Relaxed structures from a DFT study of a free-standing 0.63 nm diameter [110] nanowire of Cu (Fm-3m); 7 atoms per repeat

They can include metastable forms, forms that only their symmetry keeps from distorting, and reference structures, such as a clean host or a free molecule. Many lattices were held, and may come from another functional.

A wire (7 Cu atoms), relaxed in PBEsol:
7
Lattice="2.5284 0 0 0 16.1 0 0 -8.05 13.943" pbc="T F F"
Cu 1.264 3.337 4.98
Cu 0 5.439 4.975
Cu 1.264 1.918 6.984
Cu 0 4.025 6.972
Cu 1.264 6.132 6.959
Cu 0 2.611 8.968
Cu 1.264 4.713 8.963

A wire (7 Cu atoms), relaxed in r2SCAN:
7
Lattice="2.5284 0 0 0 16.1 0 0 -8.05 13.943" pbc="T F F"
Cu 1.264 3.326 4.971
Cu 0 5.433 4.951
Cu 1.264 6.143 6.933
Cu 1.264 1.907 7.009
Cu 0 4.025 6.972
Cu 0 2.618 8.992
Cu 1.264 4.724 8.972
